Relaxed structures: AlGa on amorphous SiO2

The learned potential PET-MAD made the oxide and the electrode by melting and quenching. DFT then relaxed the atoms toward forces of 0.1 eV/Å.

A periodic stack of oxide and electrode (Al34Ga34O68Si34), relaxed in r2SCAN:
170
Lattice="10.5 0 0 0 10.5 0 0 0 26.2828" pbc="T T T"
Si 5.106 1.364 0.052
O 1.61 3.546 0.073
Si 1.933 7.677 0.198
O 6.195 7.99 0.23
Si 4.758 8.797 0.3
O 8.673 9.193 0.34
O 3.649 1.929 0.421
O 1.466 6.15 0.518
O 8.058 3.434 0.729
Si 7.596 8.238 1.044
Si 2.508 2.794 1.155
O 6.164 1.589 1.254
O 1.557 8.732 1.37
O 8.416 6.895 1.524
Si 7.5 2.313 1.816
O 4.423 9.103 1.85
O 1.468 1.87 1.972
O 8.606 1.174 2.184
O 3.203 3.834 2.191
O 7.083 8.942 2.401
Si 1.288 9.182 2.917
Si 8.691 6.466 3.049
Si 5.569 9.131 2.951
O 10.207 9.636 2.957
O 7.068 2.965 3.249
Si 9.286 0.399 3.457
O 9.907 5.408 3.499
Si 1.42 1.501 3.551
O 2.057 10.482 3.562
O 5.596 0.052 3.694
O 7.315 5.906 3.716
O 1.851 7.893 3.747
Si 3.235 3.861 3.812
O 5.238 7.905 3.923
O 10.393 1.423 4.101
O 9.271 7.562 4.17
O 2.214 2.687 4.336
O 4.692 3.436 4.33
O 2.901 5.382 4.282
O 8.136 0.01 4.564
Si 6.21 3.016 4.627
Si 2.396 6.823 4.84
Si 10.028 6.296 4.925
Si 6.563 0.133 4.998
Si 7.277 5.655 5.328
O 6.301 1.645 5.516
Si 5.202 7.905 5.537
O 6.822 4.147 5.605
O 0.97 6.456 5.616
O 3.599 7.491 5.755
O 8.83 5.759 5.943
O 5.949 9.375 5.915
O 6.226 6.709 5.984
Ga 0.447 0.639 8.203
Ga 2.746 2.224 8.239
Al 8.883 5.546 8.38
Ga 8.97 8.353 8.391
Ga 8.177 0.446 8.475
Al 0.404 3.417 8.47
Ga 6.604 7.095 8.542
Ga 5.476 1.823 8.589
Ga 8.275 2.959 8.568
Ga 3.561 4.671 8.577
Ga 1.146 8.477 8.552
Al 5.828 9.579 8.551
Al 3.843 7.497 8.71
Ga 6.174 4.535 8.829
Ga 1.155 5.902 8.794
Al 3.167 10.181 8.761
Al 0.597 1.766 10.739
Al 9.148 6.874 10.846
Al 7.751 9.394 10.779
Ga 2.958 3.134 11.032
Ga 0.97 9.495 11.108
Al 5.029 9.306 11.232
Ga 8.02 1.662 11.257
Al 7.957 4.413 11.29
Ga 4.161 6.794 11.299
Ga 5.266 4.326 11.517
Ga 1.277 6.915 11.539
Ga 0.473 4.33 11.582
Ga 3.019 0.463 11.863
Ga 5.443 1.546 11.914
Ga 6.79 7.124 11.954
Ga 9.909 0.425 12.719
Al 2.891 5.034 13.053
Al 3.029 8.358 13.193
Al 9.566 7.971 13.267
Al 7.29 10.023 13.436
Al 9.136 3.647 13.655
Ga 6.685 5.125 13.831
Al 3.392 2.442 13.946
Al 0.743 1.898 14.559
Ga 5.76 1.444 14.723
Ga 6.917 7.673 14.666
Al 2.904 0.067 14.918
Ga 0.754 4.578 14.95
Ga 0.999 8.662 14.927
Al 8.572 1.245 15.059
Al 4.562 4.498 15.249
Al 2.532 6.511 15.202
Al 8.885 5.853 15.285
Al 4.599 8.388 15.501
Al 7.216 3.496 15.761
Al 9 8.771 15.848
Al 0.405 0.26 16.9
Ga 5.277 0.273 17.142
Al 1.43 2.771 17.323
Ga 4.151 2.614 17.421
Al 3.886 6.2 17.547
Ga 1.458 5.306 17.639
Al 1.674 8.196 17.566
Ga 7.828 0.225 17.659
Al 9.157 2.416 17.732
Al 9.784 6.705 17.812
Al 7.24 7.832 17.787
Ga 5.677 4.486 17.922
Al 2.744 0.291 18.035
Ga 8.156 4.751 17.963
Ga 4.45 8.571 18.18
Al 9.63 9.129 18.631
O 2.819 0.424 19.768
O 7.487 0.893 20.526
Si 4.54 8.894 20.539
O 9.627 9.65 20.507
O 4.431 4.975 20.701
O 2.733 2.869 20.75
O 5.292 10.346 20.894
Si 2.513 1.292 21.045
O 5.329 2.564 21.027
O 5.35 7.512 21.077
Si 6.079 1.191 21.328
Si 8.226 10.201 21.314
Si 4.068 3.54 21.37
O 0.973 1.005 21.478
Si 4.938 6.118 21.747
O 3.346 8.947 21.707
Si 0.039 10.278 21.808
O 7.314 9 21.868
O 3.431 0.948 22.369
O 9.175 0.346 22.484
O 6.122 5.339 22.632
O 0.635 9.07 22.678
O 3.664 6.342 22.764
O 6.684 1.311 22.859
O 3.73 3.755 22.955
Si 3.672 9.938 22.953
Si 6.602 8.793 23.346
O 5.198 9.632 23.461
Si 3.457 5.114 23.813
O 6.16 7.38 23.932
Si 6.145 5.796 24.221
O 7.9 9.119 24.237
Si 1.057 9.299 24.238
O 2.579 9.858 24.173
Si 7.125 1.886 24.306
O 8.084 3.195 24.31
O 1.964 5.169 24.431
O 4.718 5.285 24.865
O 10.371 10.216 24.89
O 5.711 2.157 25.06
O 1.086 7.968 25.125
O 7.365 5.406 25.222
Si 8.789 10.007 25.227
O 7.992 0.9 25.271
Si 8.403 4.186 25.574
O 9.944 4.753 25.559
Si 1.064 4.932 25.774
O 4.965 10.284 25.975
O 3.519 7.879 26.092

A periodic stack of oxide and electrode (Al34Ga34O68Si34), relaxed in r2SCAN:
170
Lattice="10.5 0 0 0 10.5 0 0 0 27.2861" pbc="T T T"
O 3.897 1.034 0.265
O 2.845 4.468 0.616
O 10.343 8.475 0.858
O 5.553 9.591 0.987
Si 0.796 7.202 1.161
Si 6.858 8.701 1.254
O 10.432 5.838 1.38
Si 4.472 0.165 1.482
O 8.104 9.689 1.5
O 10.313 0.488 1.805
O 1.854 2.238 1.935
Si 9.652 9.516 1.91
Si 2.582 3.704 2.043
O 3.229 9.802 2.036
O 10.021 3.222 2.252
O 1.692 7.667 2.436
O 5.21 1.219 2.459
Si 0.371 1.835 2.511
O 6.6 7.722 2.52
Si 0.009 4.744 2.582
O 3.965 3.488 2.813
O 1.595 4.622 2.947
Si 2.853 8.602 3.061
O 4.087 7.565 3.277
O 9.736 8.825 3.372
Si 4.646 2.232 3.577
O 9.678 5.444 3.732
Si 5.564 7.992 3.759
O 0.428 1.432 4.089
O 5.543 9.565 4.269
O 2.499 9.395 4.428
O 3.65 1.39 4.502
O 5.784 2.949 4.471
O 8.521 2.859 4.548
Si 9.297 8.787 4.935
O 7.396 5.167 4.956
Si 7.112 3.555 5.06
Si 8.959 5.676 5.137
O 7.878 9.482 5.143
O 6.089 7.473 5.212
Si 3.114 0.113 5.35
O 9.222 7.241 5.496
Si 0.376 0.795 5.585
Si 6.381 9.079 5.696
O 10.322 9.778 5.705
Si 9.072 3.043 6.113
O 1.861 0.739 6.182
O 9.65 4.595 6.201
O 4.15 10.066 6.429
O 10.027 1.836 6.527
O 7.485 3.121 6.637
Ga 3.811 6.012 8.021
Ga 6.69 9.258 8.098
Al 4.011 9.88 8.164
Ga 2.387 7.978 8.584
Ga 2.75 3.85 8.812
Ga 6.291 5.664 8.796
Ga 8.963 5.093 8.923
Ga 6.183 3.156 9.149
Ga 3.945 1.641 9.242
Al 8.136 7.58 9.24
Ga 0.349 6.763 9.286
Ga 7.233 0.787 9.399
Al 1.123 1.935 9.771
Al 9.026 2.704 9.771
Ga 5.199 7.952 9.829
Ga 1.312 9.599 10.463
Al 3.32 6.012 10.681
Al 0.725 4.555 10.865
Al 4.101 3.45 11.317
Ga 9.691 8.163 11.374
Al 9.352 0.59 11.499
Ga 3.51 8.61 11.714
Ga 4.123 0.79 11.798
Ga 8.551 4.519 11.847
Ga 6.012 5.369 11.751
Ga 7.055 7.949 11.832
Al 6.694 2.618 11.954
Ga 6.613 10.491 12.064
Ga 1.759 2.265 12.326
Al 1.379 7.146 12.43
Ga 2.721 4.761 13.142
Al 10.492 4.305 13.572
Ga 0.116 0.823 13.823
Al 7.897 1.157 13.996
Al 9.454 7.669 13.958
Ga 2.922 0.622 14.134
Al 4.379 8.348 14.115
Al 6.771 6.581 14.211
Al 6.884 3.747 14.563
Ga 6.998 9.218 14.647
Ga 1.36 8.94 14.753
Ga 4.459 5.515 15.036
Al 1.215 5.986 15.22
Al 4.477 2.696 15.404
Al 1.69 2.866 15.363
Ga 9.336 2.725 15.496
Al 8.887 5.52 15.545
Al 9.396 9.803 15.677
Ga 4.756 10.398 15.807
Al 3.202 7.631 16.359
Al 6.9 1.669 16.736
Al 6.804 9.23 17.468
Al 1.463 9.292 17.648
Ga 1.226 1.308 17.697
Al 3.202 5.113 17.684
Al 0.531 6.59 17.941
Ga 8.144 6.798 17.91
Ga 9.296 2.025 18.013
Al 3.434 2.444 18.024
Al 5.411 6.714 18.031
Al 5.648 3.85 18.085
Ga 8.251 4.314 18.216
Al 0.745 3.922 18.322
Al 9.407 9.032 18.291
Ga 4.213 9.543 18.334
Al 5.489 1.175 19.19
Ga 2.919 7.349 19.152
Al 7.923 0.422 19.345
O 0.553 3.829 20.274
O 6.397 6.345 21.116
O 5.131 1.502 21.159
O 2.717 2.837 21.278
O 8.86 4.946 21.339
Si 1.13 2.729 21.441
O 0.596 1.218 21.45
Si 10.452 4.834 21.5
O 0.417 8.95 21.462
O 5.006 4.164 21.711
Si 4.219 2.792 21.788
O 0.584 6.288 21.805
Si 7.84 6.094 21.885
O 8.738 7.424 22.039
Si 5.61 5.527 22.334
Si 10.342 7.659 22.269
Si 0.502 10.345 22.32
O 0.519 3.74 22.581
Si 5.211 0.822 22.71
O 4.439 9.916 22.801
O 7.038 5.41 23.17
O 4.452 6.191 23.204
O 1.841 10.249 23.229
O 9.623 10.294 23.208
O 4.261 2.07 23.251
O 6.611 0.873 23.493
O 0.018 7.991 23.872
Si 3.206 9.68 23.871
O 3.116 8.122 24.263
Si 9.547 9.19 24.445
O 0.309 2.066 24.531
Si 4.184 6.951 24.617
O 8.156 8.423 24.736
Si 6.738 1.016 25.137
O 5.587 7.626 25.07
O 3.598 0.01 25.184
O 8.214 1.602 25.492
Si 9.817 1.304 25.637
O 5.466 1.884 25.658
O 2.74 2.41 25.717
Si 1.181 2.833 25.737
O 3.571 5.878 25.668
Si 6.83 8.463 25.679
O 9.981 10.166 25.683
O 1.26 4.457 25.844
O 6.509 10.046 25.753
Si 3.939 1.365 25.999
Si 2.35 5.398 26.652
O 0.136 2.113 26.835
O 1.723 6.807 27.165
O 7.123 7.883 27.157

A periodic stack of oxide and electrode (Al34Ga34O68Si34), relaxed in r2SCAN:
170
Lattice="10.5 0 0 0 10.5 0 0 0 27.5912" pbc="T T T"
O 3.695 2.208 0.081
Si 2.658 5.239 0.29
O 0.435 1.947 0.507
Si 1.412 9.435 0.558
O 1.087 5.403 0.698
Si 0.055 6.662 0.698
O 0.897 7.99 1.012
O 3.485 4.428 1.448
O 5.963 8.15 1.443
Si 3.601 2.797 1.6
O 9.386 6.58 1.8
O 1.414 10.416 1.835
Si 0.947 1.464 1.984
O 4.886 2.157 2.317
O 2.251 2.335 2.373
O 6.674 0.107 2.473
Si 6.479 8.986 2.727
O 10.249 1.593 3.066
Si 5.971 1.384 3.219
O 7.919 8.345 3.214
Si 9.043 7.151 3.272
O 5.185 8.844 3.711
O 6.938 2.566 3.775
O 10.497 7.483 3.988
O 8.431 5.902 4.086
O 10.081 3.763 4.492
O 2.866 10.412 4.483
O 5.304 0.726 4.556
Si 10.089 2.137 4.595
O 4.207 4.026 4.573
O 1.94 5.535 4.746
Si 4.402 9.872 4.7
Si 9.186 4.949 5.152
Si 0.869 6.74 5.17
Si 7.368 2.766 5.338
Si 3.422 5.253 5.333
O 0.874 1.569 5.365
O 8.683 1.758 5.388
O 4.111 6.655 5.652
Si 2.225 0.765 5.753
Si 4.401 3.074 5.93
O 7.943 4.195 5.87
O 1.796 7.814 5.927
O 10.207 5.908 5.998
O 3.374 1.885 6.103
O 4.32 9.129 6.132
O 5.957 2.694 6.196
Si 3.357 7.86 6.566
O 3.655 4.357 6.805
O 1.995 10.342 7.01
Al 3.562 4.757 8.69
Ga 1.911 0.097 8.846
Ga 10.356 2.157 8.9
Ga 3.218 7.295 8.905
Ga 7.355 0.5 9.149
Al 8.048 3.299 9.084
Ga 0.833 4.779 9.167
Ga 9.885 10.123 9.163
Ga 4.621 0.702 9.26
Al 8.887 5.777 9.345
Ga 6.081 6.02 9.297
Ga 5.495 3.176 9.437
Al 0.51 7.622 9.447
Al 8.118 8.242 9.494
Al 5.445 8.74 9.454
Ga 2.509 2.562 9.623
Al 2.82 9.094 10.78
Al 9.875 3.683 11.276
Ga 9.771 0.984 11.463
Ga 3.599 6.141 11.739
Ga 5.36 2.002 11.921
Al 5.922 4.559 11.854
Ga 5.466 9.779 12.01
Ga 1.634 2.186 12.209
Ga 1.011 7.488 12.23
Ga 8.858 7.524 12.163
Ga 6.114 7.232 12.344
Ga 1.297 4.879 12.567
Ga 7.916 2.458 12.69
Ga 8.128 9.981 12.742
Al 0.919 10.037 12.966
Al 8.397 5.138 13.056
Al 3.51 0.609 13.227
Al 3.674 3.725 13.32
Al 3.561 8.332 13.416
Al 4.845 6.185 14.695
Al 1.747 6.527 14.851
Al 7.509 7.509 14.917
Al 1.704 1.337 15.241
Al 7.138 2.356 15.235
Ga 9.811 2.617 15.286
Al 7.063 10.172 15.3
Al 9.77 10.456 15.395
Ga 4.676 0.987 15.607
Al 1.789 3.976 15.631
Al 9.806 5.282 15.645
Al 1.961 9.182 15.616
Ga 7.105 4.983 15.682
Ga 10.068 7.87 15.723
Al 4.696 3.675 15.842
Al 4.853 8.68 15.951
Ga 3.905 6.178 17.198
Ga 8.751 1.427 17.923
Al 5.958 1.837 18.062
Al 1.422 2.614 18.145
Al 9.51 9.316 18.151
Ga 1.31 0.075 18.31
Ga 9.7 4.038 18.323
Ga 7.313 7.026 18.302
Ga 6.844 9.798 18.28
Ga 3.964 0.177 18.419
Ga 7.129 4.188 18.394
Ga 9.893 6.737 18.384
Al 1.832 7.968 18.377
Al 1.621 5.253 18.45
Al 3.913 3.583 18.562
Al 4.695 8.148 18.799
Al 5.201 5.695 19.485
O 7.677 1.33 20.688
O 10.064 2.32 21.119
O 10.14 10.163 21.223
Si 9.179 0.981 21.38
O 0.17 7.414 21.496
O 0.755 4.733 21.734
O 5.789 10.49 21.947
Si 6.922 1.142 22.158
Si 10.361 8.861 22.209
Si 0.058 3.346 22.258
Si 0.746 6.208 22.445
O 8.409 0.832 22.833
O 2.221 6.702 22.929
O 8.92 8.661 22.887
O 3.826 8.832 22.952
O 6.253 2.214 23.193
O 1.058 2.472 23.197
O 9.298 3.785 23.211
O 1.147 9.071 23.22
Si 5.122 9.741 23.244
Si 2.482 8.172 23.594
O 10.295 6.099 23.771
O 6.378 8.899 23.816
Si 7.957 8.769 24.157
O 4.681 0.422 24.276
Si 9.714 4.745 24.469
Si 5.59 1.738 24.617
Si 0.95 2.526 24.814
O 8.067 7.393 24.939
O 8.455 9.963 25.112
O 0.468 4.028 25.21
O 2.704 7.992 25.193
O 4.766 2.943 25.288
O 10.365 1.532 25.45
O 2.356 2.099 25.432
O 8.513 4.987 25.52
O 6.642 1.258 25.737
Si 3.463 2.926 26.243
Si 8.37 6.466 26.189
Si 7.663 0.171 26.324
O 2.914 4.415 26.51
O 5.026 8.103 26.471
Si 3.433 8.011 26.643
O 9.807 6.781 26.861
Si 10.239 1.01 26.968
O 0.402 10.037 27.041
O 7.161 6.719 27.229
O 7.056 9.461 27.179
O 8.67 0.947 27.305
Si 6.296 8.081 27.466
O 2.881 9.277 27.49
O 3.209 6.708 27.566

A periodic stack of oxide and electrode (Al34Ga34O68Si34), relaxed in r2SCAN:
170
Lattice="10.5 0 0 0 10.5 0 0 0 26.7855" pbc="T T T"
Si 1.762 2.205 0.003
Si 7.79 4.018 0.173
O 6.509 4.988 0.178
Si 4.995 5.349 0.599
O 0.394 2.717 0.709
O 9.129 4.736 0.723
O 8.466 8.775 0.868
O 2.987 2.091 1.01
O 7.584 2.711 1.088
O 1.15 5.175 1.32
Si 10.44 4.1 1.421
O 4.939 6.76 1.386
Si 3.868 7.971 1.424
O 4.455 4.203 1.584
O 2.44 7.408 1.916
O 5.372 1.747 1.96
Si 4.072 2.706 2.02
O 10.324 7.297 2.122
Si 9.43 8.633 2.154
O 10.418 9.91 2.229
Si 1.204 6.472 2.303
Si 6.85 2.202 2.425
O 4.36 9.099 2.449
O 10.164 3.876 3.01
O 7.771 1.058 3.114
O 1.326 1.37 3.221
O 3.479 2.8 3.519
O 6.642 3.385 3.541
O 8.49 8.691 3.468
Si 0.511 0.031 3.589
O 7.832 6.125 3.699
O 1.269 5.828 3.804
Si 4.835 9.184 3.986
O 6.036 8.133 4.239
O 5.273 0.213 4.27
Si 2.242 2.151 4.319
Si 0.421 4.522 4.306
Si 7.552 7.659 4.255
O 1.388 9.46 4.397
Si 8.397 0.979 4.628
O 9.868 0.42 4.656
O 1.375 3.383 4.969
Si 6.958 3.24 5.13
O 3.683 8.862 5.052
O 8.4 2.491 5.226
Si 8.304 5.683 5.224
O 9.783 5.053 5.345
O 2.717 1.012 5.367
O 7.43 0.139 5.622
Si 2.478 9.847 5.583
Si 5.867 0.639 5.722
O 5.851 2.28 5.831
O 7.17 4.679 5.832
O 8.107 7.229 5.769
O 5.102 10.396 6.883
Al 2.056 9.696 7.974
Al 5.411 9.803 8.491
Ga 1.806 5.395 8.642
Ga 3.464 7.552 8.736
Ga 3.039 1.649 8.8
Ga 0.778 3.046 8.825
Ga 9.546 5.266 8.799
Ga 8.384 8.015 8.762
Ga 0.004 0.459 8.939
Ga 4.089 4.258 8.918
Ga 6.827 4.576 8.873
Al 0.481 7.761 8.891
Al 8.618 2.664 9.036
Al 6.002 7.089 8.974
Ga 7.905 0.096 9.072
Ga 5.911 1.943 9.16
Ga 3.415 9.975 10.403
Al 2.032 6.613 11.133
Al 1.41 1.476 11.231
Al 9.575 7.005 11.279
Al 7.208 8.238 11.41
Al 9.325 4.214 11.529
Al 4.789 7.002 11.502
Al 1.032 9.225 11.623
Ga 7.299 0.337 11.681
Al 6.868 2.913 11.684
Ga 1.698 4.077 11.772
Ga 4.249 1.728 12.044
Ga 4.473 4.385 12.03
Ga 7.098 5.57 12.169
Al 9.378 1.632 12.49
Ga 5.066 9.693 12.533
Ga 9.284 9.331 13.057
Al 3.105 8.05 13.309
Ga 0.612 6.782 13.445
Ga 1.641 0.675 13.72
Ga 10.022 3.874 14.102
Ga 7.474 7.441 14.2
Ga 5.912 3.393 14.511
Ga 3.917 5.285 14.493
Ga 3.396 2.354 14.915
Al 5.819 0.707 15.06
Ga 7.97 4.986 15.061
Al 8.193 2.066 15.185
Al 1.675 4.437 15.379
Ga 3.275 9.828 15.394
Al 8.159 9.711 15.501
Al 0.502 1.96 15.728
Al 0.443 9.579 15.674
Al 9.863 6.854 15.799
Al 2.285 7.182 15.805
Al 5.595 8.415 15.771
Al 5.804 5.581 16.449
Al 4.245 1.012 17.656
Al 6.883 2.065 17.68
Ga 4.687 3.608 17.744
Ga 1.931 3.001 17.845
Ga 9.318 3.104 17.823
Al 8.339 5.567 17.847
Al 9.234 0.401 17.991
Al 0.837 5.532 17.994
Al 1.542 0.359 18.057
Ga 3.521 6.28 18.138
Al 8.824 8.222 18.134
Al 3.691 8.962 18.146
Al 6.506 9.889 18.077
Ga 1.014 8.236 18.368
Ga 6.108 7.301 18.453
O 5.153 3.805 19.955
O 7.731 3.012 20.855
O 0.087 3.133 20.896
O 2.926 2.103 20.977
Si 3.979 3.385 21.084
Si 6.371 3.874 21.137
O 2.675 4.413 21.18
Si 1.647 3.115 21.428
O 9.346 0.927 21.487
Si 9.166 2.54 21.531
O 6.786 5.4 21.465
O 0.354 9.124 21.494
O 8.949 6.951 21.573
O 5.212 3.319 22.205
Si 9.983 7.964 22.3
Si 7.686 6.344 22.427
Si 10.08 10.312 22.39
O 1.458 2.855 23.009
O 6.86 7.587 23.047
O 9.107 9.163 23.05
O 8.961 2.962 23.062
O 0.36 7.115 23.359
O 0.413 0.488 23.602
O 8.261 5.447 23.637
O 2.545 4.994 23.883
Si 8.95 4.099 24.201
Si 1.487 3.841 24.27
O 5.126 9.355 24.293
O 3.454 7.356 24.372
Si 6.486 8.405 24.391
O 10.49 4.376 24.584
Si 0.577 7.509 24.931
O 1.303 8.957 24.975
Si 2.92 6.007 25.067
Si 0.653 10.421 25.119
O 7.579 9.253 25.17
Si 4.395 8.277 25.295
O 8.09 3.555 25.436
O 5.794 7.404 25.493
O 2.116 3.232 25.603
O 9.634 7.644 25.639
O 1.495 6.454 25.724
O 9.759 10.3 25.917
O 1.614 0.8 26.027
O 3.961 5.422 26.132
Si 8.842 8.988 26.104
O 3.746 8.643 26.724

A periodic stack of oxide and electrode (Al34Ga34O68Si34), relaxed in r2SCAN:
170
Lattice="10.5 0 0 0 10.5 0 0 0 27.1099" pbc="T T T"
O 6.044 4.48 0.34
Si 0.93 6.224 0.286
O 1.539 1.941 0.556
Si 0.61 3.296 0.629
O 7.544 9.916 0.718
O 4.871 8.174 0.765
O 1.178 4.763 0.955
O 1.142 9.846 0.964
O 0.464 7.305 1.409
Si 5.872 5.288 1.702
O 9.936 3.117 1.756
O 4.354 5.855 1.791
O 7.095 6.434 1.803
Si 4.193 7.465 2.032
Si 1.227 8.607 2.006
Si 7.741 10.37 2.226
O 2.728 8.079 2.314
O 6.698 1.117 2.437
O 9.283 0.305 2.497
O 6.405 4.608 3.123
Si 9.763 3.745 3.237
O 9.057 5.198 3.275
Si 7.563 5.795 3.257
O 7.326 9.207 3.283
O 5.072 7.695 3.353
O 0.559 9.159 3.395
O 4.644 10.287 3.57
Si 10.355 0.093 3.707
Si 5.667 1.056 3.655
O 1.051 1.227 3.868
O 0.748 3.84 3.917
O 4.706 2.331 3.977
O 8.871 2.728 4.146
Si 6.387 8.2 4.145
O 7.324 6.887 4.436
Si 1.216 2.574 4.815
O 6.567 0.932 5.024
O 9.456 0.298 5.071
Si 4.219 9.621 5.057
Si 9.193 1.867 5.493
Si 4.081 2.114 5.463
O 2.661 2.851 5.477
O 5.684 8.882 5.451
O 3.953 0.556 5.874
Ga 2.339 8.364 5.874
O 0.137 2.408 6.028
Si 6.588 1.481 6.543
O 8.065 2.166 6.607
O 5.273 2.615 6.57
Al 0.284 8.3 7.277
O 6.392 0.502 7.747
Al 2.649 6.932 7.855
Ga 6.869 5.498 7.976
Ga 8.398 7.679 8.3
Al 4.806 3.247 8.391
Ga 0.26 5.965 8.369
Ga 9.027 4.258 8.522
Al 2.119 9.697 8.602
Ga 2.353 4.362 8.669
Ga 2.69 1.679 8.826
Ga 10.477 2.163 8.844
Ga 9.672 10.181 8.814
Al 6.819 9.851 8.998
Al 4.622 5.808 9.107
Al 4.457 8.543 9.215
Al 6.641 3.737 10.302
Al 6.755 7.122 10.49
Al 9.641 6.61 10.878
Ga 0.502 9.21 10.87
Al 4.592 1.681 11.109
Ga 9.297 3.419 11.228
Al 7.353 1.272 11.321
Ga 1.413 4.18 11.28
Ga 1.638 1.569 11.432
Ga 4.116 4.313 11.358
Al 8.39 9.227 11.41
Al 3 9.628 11.363
Ga 1.649 6.931 11.708
Al 4.273 7.068 11.73
Al 5.65 9.52 11.759
Ga 7.725 5.379 12.216
Ga 9.763 0.875 12.29
Al 3.251 1.066 13.476
Ga 6.033 1.289 13.655
Al 0.783 5.133 13.877
Al 3.919 5.122 13.882
Ga 9.196 6.762 14.136
Ga 6.688 4.171 14.209
Ga 5.301 7.423 14.214
Ga 9.285 3.442 14.288
Ga 9.667 9.293 14.381
Al 0.477 1.169 14.695
Ga 2.179 3.119 14.716
Ga 2.261 7.054 14.696
Ga 2.002 9.5 14.768
Ga 4.622 9.954 15.121
Al 8.277 1.088 15.162
Ga 7.102 9.079 15.191
Al 4.765 2.851 15.418
Al 5.688 5.682 16.179
Al 8.513 5.407 16.295
Al 1.862 4.96 16.643
Al 1.681 2.19 17.353
Ga 9.776 7.522 17.445
Al 0.489 10.008 17.356
Al 3.123 9.9 17.539
Ga 6.911 1.715 17.664
Al 9.519 1.759 17.699
Al 1.852 7.481 17.652
Al 5.701 9.8 17.687
Ga 10.172 4.264 17.803
Al 8.32 9.863 17.78
Ga 4.26 1.743 17.896
Ga 7.131 7.459 17.869
Al 4.111 4.457 17.966
Ga 4.444 7.325 17.993
Al 6.986 4.289 18.272
O 7.261 4.739 19.904
Si 0.259 4.417 20.077
O 1.084 5.87 20.272
O 1.224 3.087 20.4
O 9.551 4.284 21.195
Si 8.037 4.909 21.275
O 2.224 0.637 21.373
O 2.171 8.259 21.45
Si 1.317 2.017 21.62
O 8.284 6.483 21.621
Si 1.635 6.674 21.59
O 10.322 1.27 21.723
O 9.389 8.822 21.677
O 2.764 5.634 22.149
Si 2.086 9.728 22.23
Si 9.795 10.304 22.301
O 7.137 4.218 22.441
O 0.343 6.758 22.549
Si 9.341 7.364 22.458
O 1.98 3.021 22.808
O 8.352 0.146 22.924
O 4.506 3.779 23.002
Si 2.971 4.328 23.121
O 0.664 9.827 23.059
Si 6.063 3.539 23.428
O 3.16 9.88 23.427
O 6.447 1.942 23.547
Si 7.76 1.135 24.034
O 8.887 7.27 24.018
O 8.984 2.158 24.397
O 2.719 5.075 24.584
O 2.227 7.867 24.692
O 6.232 4.168 24.898
Si 2.705 9.434 24.919
Si 2.939 6.517 25.312
O 7.54 0.239 25.365
O 4.518 6.86 25.494
Si 9.02 6.923 25.594
O 1.679 10.482 25.643
O 6.475 8.475 25.843
O 4.024 9.447 25.839
Si 9.31 2.36 25.961
O 7.936 5.784 26.037
O 10.424 6.303 26.134
O 0 3.414 26.235
Si 7.1 4.401 26.224
Si 4.971 8.216 26.272
O 8.941 8.418 26.258
Si 7.678 9.432 26.313
O 9.901 0.954 26.618
O 7.985 3.072 26.578
O 2.404 6.549 26.841
Si 0.959 0.539 26.994
